Relaxed structures from a DFT study of the reaction H2O(g) → OH* + H* (dissociative adsorption) at two neighbouring atoms of a step's edge (bare Si and bare Si) on otherwise H-covered Si(001)-2×1 with unrebonded SB steps

They can include metastable forms and reference structures, such as a clean host or a free molecule. Learned potentials proposed many of the starting structures, and made any amorphous part.

A slab (H100OSi204), relaxed in r2SCAN+rVV10 with the first 128 atoms held:
305
Lattice="15.3748 0 0 0 30.7495 0 0 0 25" pbc="T T F"
H 1.922 0.789 6
H 5.766 0.789 6
H 9.609 0.789 6
H 13.453 0.789 6
H 1.922 3.055 6
H 5.766 3.055 6
H 9.609 3.055 6
H 13.453 3.055 6
H 1.922 4.633 6
H 5.766 4.633 6
H 9.609 4.633 6
H 13.453 4.633 6
H 1.922 6.899 6
H 5.766 6.899 6
H 9.609 6.899 6
H 13.453 6.899 6
H 1.922 8.476 6
H 5.766 8.476 6
H 9.609 8.476 6
H 13.453 8.476 6
H 1.922 10.742 6
H 5.766 10.742 6
H 9.609 10.742 6
H 13.453 10.742 6
H 1.922 12.32 6
H 5.766 12.32 6
H 9.609 12.32 6
H 13.453 12.32 6
H 1.922 14.586 6
H 5.766 14.586 6
H 9.609 14.586 6
H 13.453 14.586 6
H 1.922 16.164 6
H 5.766 16.164 6
H 9.609 16.164 6
H 13.453 16.164 6
H 1.922 18.43 6
H 5.766 18.43 6
H 9.609 18.43 6
H 13.453 18.43 6
H 1.922 20.007 6
H 5.766 20.007 6
H 9.609 20.007 6
H 13.453 20.007 6
H 1.922 22.273 6
H 5.766 22.273 6
H 9.609 22.273 6
H 13.453 22.273 6
H 1.922 23.851 6
H 5.766 23.851 6
H 9.609 23.851 6
H 13.453 23.851 6
H 1.922 26.117 6
H 5.766 26.117 6
H 9.609 26.117 6
H 13.453 26.117 6
H 1.922 27.695 6
H 5.766 27.695 6
H 9.609 27.695 6
H 13.453 27.695 6
H 1.922 29.961 6
H 5.766 29.961 6
H 9.609 29.961 6
H 13.453 29.961 6
Si 1.922 1.922 6.968
Si 5.766 1.922 6.968
Si 9.609 1.922 6.968
Si 13.453 1.922 6.968
Si 1.922 5.766 6.968
Si 5.766 5.766 6.968
Si 9.609 5.766 6.968
Si 13.453 5.766 6.968
Si 1.922 9.609 6.968
Si 5.766 9.609 6.968
Si 9.609 9.609 6.968
Si 13.453 9.609 6.968
Si 1.922 13.453 6.968
Si 5.766 13.453 6.968
Si 9.609 13.453 6.968
Si 13.453 13.453 6.968
Si 1.922 17.297 6.968
Si 5.766 17.297 6.968
Si 9.609 17.297 6.968
Si 13.453 17.297 6.968
Si 1.922 21.14 6.968
Si 5.766 21.14 6.968
Si 9.609 21.14 6.968
Si 13.453 21.14 6.968
Si 1.922 24.984 6.968
Si 5.766 24.984 6.968
Si 9.609 24.984 6.968
Si 13.453 24.984 6.968
Si 1.922 28.828 6.968
Si 5.766 28.828 6.968
Si 9.609 28.828 6.968
Si 13.453 28.828 6.968
Si 0 1.922 8.327
Si 3.844 1.922 8.327
Si 7.687 1.922 8.327
Si 11.531 1.922 8.327
Si 0 5.766 8.327
Si 3.844 5.766 8.327
Si 7.687 5.766 8.327
Si 11.531 5.766 8.327
Si 0 9.609 8.327
Si 3.844 9.609 8.327
Si 7.687 9.609 8.327
Si 11.531 9.609 8.327
Si 0 13.453 8.327
Si 3.844 13.453 8.327
Si 7.687 13.453 8.327
Si 11.531 13.453 8.327
Si 0 17.297 8.327
Si 3.844 17.297 8.327
Si 7.687 17.297 8.327
Si 11.531 17.297 8.327
Si 0 21.14 8.327
Si 3.844 21.14 8.327
Si 7.687 21.14 8.327
Si 11.531 21.14 8.327
Si 0 24.984 8.327
Si 3.844 24.984 8.327
Si 7.687 24.984 8.327
Si 11.531 24.984 8.327
Si 0 28.828 8.327
Si 3.844 28.828 8.327
Si 7.687 28.828 8.327
Si 11.531 28.828 8.327
Si 0 0.001 9.624
Si 3.843 0.001 9.624
Si 7.687 0.002 9.625
Si 11.531 0.002 9.624
Si 3.836 7.684 9.622
Si 7.689 7.686 9.621
Si 11.535 7.686 9.622
Si 15.371 7.686 9.624
Si 0 3.844 9.745
Si 3.842 3.844 9.747
Si 7.688 3.844 9.745
Si 11.531 3.844 9.746
Si 3.848 11.515 9.712
Si 7.679 11.517 9.709
Si 11.554 11.512 9.714
Si 15.345 11.516 9.719
Si 3.867 15.364 9.699
Si 7.666 15.373 9.68
Si 11.575 15.379 9.675
Si 15.34 15.366 9.699
Si 3.877 19.218 9.683
Si 7.655 19.218 9.683
Si 11.568 19.219 9.681
Si 15.34 19.218 9.681
Si 3.864 23.065 9.687
Si 7.668 23.065 9.687
Si 11.552 23.065 9.687
Si 15.355 23.065 9.686
Si 3.861 26.923 9.715
Si 7.671 26.923 9.715
Si 11.548 26.923 9.715
Si 15.358 26.923 9.715
Si 1.922 0.02 10.932
Si 5.765 0.004 10.933
Si 9.609 0.023 10.932
Si 13.453 0.005 10.933
Si 1.918 7.666 10.934
Si 5.762 7.666 10.921
Si 9.611 7.674 10.927
Si 13.452 7.682 10.938
Si 9.623 15.372 10.944
Si 9.613 11.489 11.047
Si 1.916 15.322 10.996
Si 1.921 19.214 10.953
Si 9.612 19.23 10.951
Si 1.922 23.107 10.995
Si 9.61 23.114 10.995
Si 1.912 11.447 11.054
Si 5.765 11.504 11.119
Si 13.441 15.344 11.137
Si 5.782 15.368 11.123
Si 5.765 19.211 11.124
Si 13.454 19.21 11.125
Si 5.766 23.046 11.1
Si 13.453 23.048 11.1
Si 5.766 26.916 11.141
Si 13.453 26.917 11.141
Si 1.922 26.991 11.053
Si 9.609 26.995 11.053
Si 1.921 3.842 11.154
Si 5.767 3.839 11.153
Si 9.608 3.845 11.154
Si 13.452 3.843 11.153
Si 13.445 11.535 11.159
Si 1.894 13.382 12.343
Si 9.741 13.466 12.284
Si 1.918 17.282 12.269
Si 9.625 17.3 12.258
Si 1.921 21.146 12.267
Si 9.612 21.156 12.268
Si 1.922 25.052 12.335
Si 9.61 25.057 12.336
Si 1.921 1.83 12.417
Si 5.765 1.822 12.413
Si 9.609 1.833 12.418
Si 13.453 1.824 12.411
Si 1.917 5.855 12.416
Si 5.761 5.859 12.415
Si 9.616 5.864 12.414
Si 13.451 5.861 12.413
Si 1.914 9.489 12.398
Si 5.746 9.494 12.382
Si 9.631 9.514 12.376
Si 13.449 9.509 12.406
Si 1.921 28.948 12.399
Si 5.766 28.932 12.408
Si 13.453 28.933 12.408
Si 9.609 28.951 12.398
Si 5.756 13.426 12.525
Si 5.764 17.288 12.53
Si 13.445 17.284 12.518
Si 5.766 21.135 12.523
Si 13.452 21.136 12.52
Si 5.766 24.951 12.497
Si 13.453 24.952 12.496
Si 13.333 13.449 12.58
Si -0.001 1.209 13.629
Si 3.843 1.208 13.629
Si 7.687 1.209 13.63
Si 11.532 1.211 13.629
Si 3.839 6.475 13.63
Si 7.689 6.473 13.627
Si 11.533 6.484 13.632
Si 15.371 6.478 13.631
Si 3.836 8.886 13.62
Si 7.689 8.885 13.558
Si 11.53 8.898 13.629
Si 15.369 8.889 13.627
Si 7.851 13.607 13.636
Si 0 29.547 13.624
Si 3.843 29.546 13.624
Si 7.688 29.547 13.624
Si 11.53 29.548 13.624
Si 7.807 17.308 13.744
Si 0.022 13.466 13.768
Si 3.746 13.465 13.789
Si 0.103 17.291 13.758
Si 3.727 17.289 13.764
Si 11.422 17.27 13.767
Si 0.11 21.133 13.76
Si 3.732 21.132 13.761
Si 7.8 21.136 13.761
Si 11.422 21.132 13.762
Si 0.071 24.953 13.769
Si 3.773 24.952 13.769
Si 7.759 24.954 13.77
Si 11.461 24.955 13.77
Si 11.376 13.221 13.958
H 7.968 11.263 14.607
H 0.088 26.17 14.641
H 3.757 26.168 14.642
H 7.771 26.17 14.643
H 11.448 26.172 14.643
H 3.721 12.248 14.66
H 0.095 12.26 14.655
H 9.319 12.123 14.752
O 8.306 12.17 14.774
Si 10.856 15.311 14.949
H 3.847 1.737 15.026
H 7.684 1.739 15.026
H 11.535 1.74 15.026
H 15.372 1.738 15.026
H 11.526 5.949 15.026
H 15.372 5.947 15.027
H 3.846 5.951 15.028
H 7.687 5.991 15.039
H 0.008 9.416 15.022
H 3.85 9.423 15.013
H 11.504 9.424 15.025
H 7.683 9.476 14.95
Si 0.696 15.373 14.989
Si 3.109 15.384 15.003
Si 8.451 15.419 14.993
Si 0.714 19.21 14.976
Si 3.122 19.212 14.98
Si 8.417 19.218 14.978
Si 10.823 19.202 14.973
Si 0.716 23.044 14.994
Si 3.127 23.043 14.995
Si 8.406 23.046 14.996
Si 10.817 23.044 14.995
H 0.008 29.018 15.019
H 3.835 29.018 15.02
H 7.696 29.018 15.019
H 11.522 29.02 15.019
H 7.831 15.354 16.35
H 0.171 15.407 16.386
H 3.645 15.401 16.396
H 11.326 15.427 16.364
H 0.179 19.214 16.37
H 3.66 19.214 16.372
H 7.869 19.208 16.366
H 11.351 19.217 16.369
H 0.181 23.028 16.388
H 3.663 23.027 16.388
H 7.869 23.031 16.389
H 11.351 23.031 16.389

A slab (H100OSi204, net moment 2 μB), relaxed in r2SCAN+rVV10 with the first 128 atoms held:
305
Lattice="15.3748 0 0 0 30.7495 0 0 0 25" pbc="T T F"
H 1.922 0.789 6
H 5.766 0.789 6
H 9.609 0.789 6
H 13.453 0.789 6
H 1.922 3.055 6
H 5.766 3.055 6
H 9.609 3.055 6
H 13.453 3.055 6
H 1.922 4.633 6
H 5.766 4.633 6
H 9.609 4.633 6
H 13.453 4.633 6
H 1.922 6.899 6
H 5.766 6.899 6
H 9.609 6.899 6
H 13.453 6.899 6
H 1.922 8.476 6
H 5.766 8.476 6
H 9.609 8.476 6
H 13.453 8.476 6
H 1.922 10.742 6
H 5.766 10.742 6
H 9.609 10.742 6
H 13.453 10.742 6
H 1.922 12.32 6
H 5.766 12.32 6
H 9.609 12.32 6
H 13.453 12.32 6
H 1.922 14.586 6
H 5.766 14.586 6
H 9.609 14.586 6
H 13.453 14.586 6
H 1.922 16.164 6
H 5.766 16.164 6
H 9.609 16.164 6
H 13.453 16.164 6
H 1.922 18.43 6
H 5.766 18.43 6
H 9.609 18.43 6
H 13.453 18.43 6
H 1.922 20.007 6
H 5.766 20.007 6
H 9.609 20.007 6
H 13.453 20.007 6
H 1.922 22.273 6
H 5.766 22.273 6
H 9.609 22.273 6
H 13.453 22.273 6
H 1.922 23.851 6
H 5.766 23.851 6
H 9.609 23.851 6
H 13.453 23.851 6
H 1.922 26.117 6
H 5.766 26.117 6
H 9.609 26.117 6
H 13.453 26.117 6
H 1.922 27.695 6
H 5.766 27.695 6
H 9.609 27.695 6
H 13.453 27.695 6
H 1.922 29.961 6
H 5.766 29.961 6
H 9.609 29.961 6
H 13.453 29.961 6
Si 1.922 1.922 6.968
Si 5.766 1.922 6.968
Si 9.609 1.922 6.968
Si 13.453 1.922 6.968
Si 1.922 5.766 6.968
Si 5.766 5.766 6.968
Si 9.609 5.766 6.968
Si 13.453 5.766 6.968
Si 1.922 9.609 6.968
Si 5.766 9.609 6.968
Si 9.609 9.609 6.968
Si 13.453 9.609 6.968
Si 1.922 13.453 6.968
Si 5.766 13.453 6.968
Si 9.609 13.453 6.968
Si 13.453 13.453 6.968
Si 1.922 17.297 6.968
Si 5.766 17.297 6.968
Si 9.609 17.297 6.968
Si 13.453 17.297 6.968
Si 1.922 21.14 6.968
Si 5.766 21.14 6.968
Si 9.609 21.14 6.968
Si 13.453 21.14 6.968
Si 1.922 24.984 6.968
Si 5.766 24.984 6.968
Si 9.609 24.984 6.968
Si 13.453 24.984 6.968
Si 1.922 28.828 6.968
Si 5.766 28.828 6.968
Si 9.609 28.828 6.968
Si 13.453 28.828 6.968
Si 0 1.922 8.327
Si 3.844 1.922 8.327
Si 7.687 1.922 8.327
Si 11.531 1.922 8.327
Si 0 5.766 8.327
Si 3.844 5.766 8.327
Si 7.687 5.766 8.327
Si 11.531 5.766 8.327
Si 0 9.609 8.327
Si 3.844 9.609 8.327
Si 7.687 9.609 8.327
Si 11.531 9.609 8.327
Si 0 13.453 8.327
Si 3.844 13.453 8.327
Si 7.687 13.453 8.327
Si 11.531 13.453 8.327
Si 0 17.297 8.327
Si 3.844 17.297 8.327
Si 7.687 17.297 8.327
Si 11.531 17.297 8.327
Si 0 21.14 8.327
Si 3.844 21.14 8.327
Si 7.687 21.14 8.327
Si 11.531 21.14 8.327
Si 0 24.984 8.327
Si 3.844 24.984 8.327
Si 7.687 24.984 8.327
Si 11.531 24.984 8.327
Si 0 28.828 8.327
Si 3.844 28.828 8.327
Si 7.687 28.828 8.327
Si 11.531 28.828 8.327
Si 0 0.002 9.624
Si 3.844 0.002 9.624
Si 7.687 0.002 9.624
Si 11.531 0.002 9.624
Si 0.001 7.686 9.624
Si 3.843 7.686 9.624
Si 7.688 7.686 9.624
Si 11.531 7.686 9.624
Si 0.001 3.844 9.746
Si 3.843 3.844 9.746
Si 7.688 3.844 9.746
Si 11.53 3.844 9.746
Si 3.86 11.514 9.713
Si 7.67 11.514 9.713
Si 11.548 11.514 9.713
Si 15.358 11.514 9.714
Si 3.861 15.373 9.684
Si 7.665 15.371 9.686
Si 11.554 15.371 9.686
Si 15.357 15.373 9.683
Si 3.879 19.217 9.683
Si 7.655 19.217 9.684
Si 11.564 19.217 9.684
Si 15.34 19.217 9.683
Si 3.864 23.065 9.687
Si 7.667 23.065 9.687
Si 11.551 23.065 9.687
Si 15.355 23.065 9.687
Si 3.861 26.923 9.715
Si 7.67 26.923 9.715
Si 11.548 26.923 9.715
Si 15.358 26.923 9.715
Si 1.922 0.021 10.932
Si 5.766 0.006 10.933
Si 9.609 0.02 10.932
Si 13.453 0.006 10.933
Si 1.922 7.667 10.933
Si 5.765 7.68 10.932
Si 9.61 7.665 10.933
Si 13.453 7.68 10.933
Si 9.609 11.447 11.049
Si 1.922 15.329 10.993
Si 9.61 15.323 10.99
Si 1.922 19.218 10.953
Si 9.609 19.209 10.96
Si 1.922 23.108 10.995
Si 9.609 23.106 10.995
Si 1.922 11.446 11.052
Si 5.765 11.52 11.137
Si 13.453 11.521 11.138
Si 5.762 15.388 11.097
Si 13.457 15.387 11.097
Si 5.767 19.214 11.128
Si 13.451 19.214 11.128
Si 5.766 23.049 11.1
Si 13.453 23.049 11.1
Si 5.766 26.918 11.14
Si 13.453 26.918 11.14
Si 1.922 26.993 11.052
Si 9.609 26.992 11.052
Si 1.922 3.843 11.154
Si 5.766 3.843 11.152
Si 9.609 3.843 11.155
Si 13.453 3.843 11.152
Si 1.921 13.385 12.334
Si 9.61 13.374 12.344
Si 1.922 17.286 12.269
Si 9.61 17.272 12.276
Si 1.922 21.149 12.268
Si 9.609 21.146 12.268
Si 1.922 25.054 12.334
Si 9.609 25.052 12.334
Si 1.922 1.831 12.417
Si 5.766 1.825 12.412
Si 9.609 1.83 12.417
Si 13.453 1.825 12.412
Si 1.922 5.856 12.416
Si 5.765 5.863 12.413
Si 9.609 5.857 12.419
Si 13.454 5.862 12.413
Si 1.922 9.489 12.398
Si 5.76 9.506 12.402
Si 9.609 9.493 12.393
Si 13.458 9.506 12.403
Si 1.922 28.949 12.399
Si 5.765 28.934 12.407
Si 9.609 28.948 12.399
Si 13.453 28.934 12.407
Si 5.761 13.478 12.496
Si 13.455 13.48 12.495
Si 5.769 17.289 12.528
Si 13.449 17.289 12.528
Si 5.766 21.14 12.522
Si 13.452 21.14 12.523
Si 5.766 24.954 12.496
Si 13.453 24.954 12.496
Si -0.001 1.21 13.629
Si 3.844 1.21 13.629
Si 7.686 1.209 13.629
Si 11.532 1.209 13.629
Si 0 6.478 13.63
Si 3.844 6.478 13.63
Si 7.686 6.478 13.631
Si 11.533 6.478 13.631
Si 0.002 8.889 13.624
Si 3.842 8.889 13.624
Si 7.685 8.892 13.611
Si 11.533 8.891 13.612
Si 0 29.548 13.624
Si 3.843 29.548 13.624
Si 7.688 29.547 13.624
Si 11.531 29.547 13.624
Si 7.753 13.521 13.736
Si 11.463 13.516 13.74
Si 0.072 13.48 13.769
Si 3.77 13.479 13.77
Si 0.11 17.296 13.762
Si 3.733 17.296 13.762
Si 7.8 17.285 13.772
Si 11.418 17.284 13.772
Si 0.111 21.138 13.761
Si 3.733 21.138 13.761
Si 7.799 21.136 13.762
Si 11.42 21.136 13.762
Si 0.071 24.956 13.769
Si 3.773 24.956 13.769
Si 7.759 24.955 13.769
Si 11.46 24.955 13.769
H 0.091 12.261 14.638
H 3.751 12.26 14.639
H 0.087 26.173 14.64
H 3.757 26.173 14.64
H 7.775 26.173 14.64
H 11.443 26.173 14.64
H 3.847 1.738 15.026
H 7.684 1.738 15.026
H 11.534 1.738 15.026
H 15.371 1.738 15.026
H 3.847 5.95 15.027
H 7.684 5.961 15.032
H 11.535 5.96 15.031
H 15.372 5.95 15.027
H 0.006 9.42 15.019
H 3.838 9.421 15.019
H 7.689 9.426 15.011
H 11.529 9.421 15.013
Si 0.716 15.386 14.998
Si 3.127 15.387 14.998
Si 8.406 15.369 15.017
Si 10.81 15.367 15.017
Si 0.718 19.217 14.979
Si 3.125 19.217 14.979
Si 8.406 19.215 14.981
Si 10.812 19.215 14.981
Si 0.716 23.048 14.996
Si 3.127 23.048 14.996
Si 8.404 23.047 14.996
Si 10.815 23.047 14.996
H 0.008 29.018 15.019
H 3.836 29.018 15.019
H 7.695 29.018 15.019
H 11.523 29.018 15.019
H 8.895 11.183 15.555
H 10.404 11.199 15.739
O 9.618 11.743 15.861
H 0.179 15.404 16.39
H 3.664 15.404 16.39
H 7.855 15.395 16.402
H 11.357 15.394 16.404
H 0.181 19.218 16.373
H 3.662 19.218 16.373
H 7.869 19.22 16.374
H 11.348 19.221 16.375
H 0.18 23.031 16.389
H 3.663 23.031 16.389
H 7.867 23.03 16.389
H 11.351 23.03 16.389
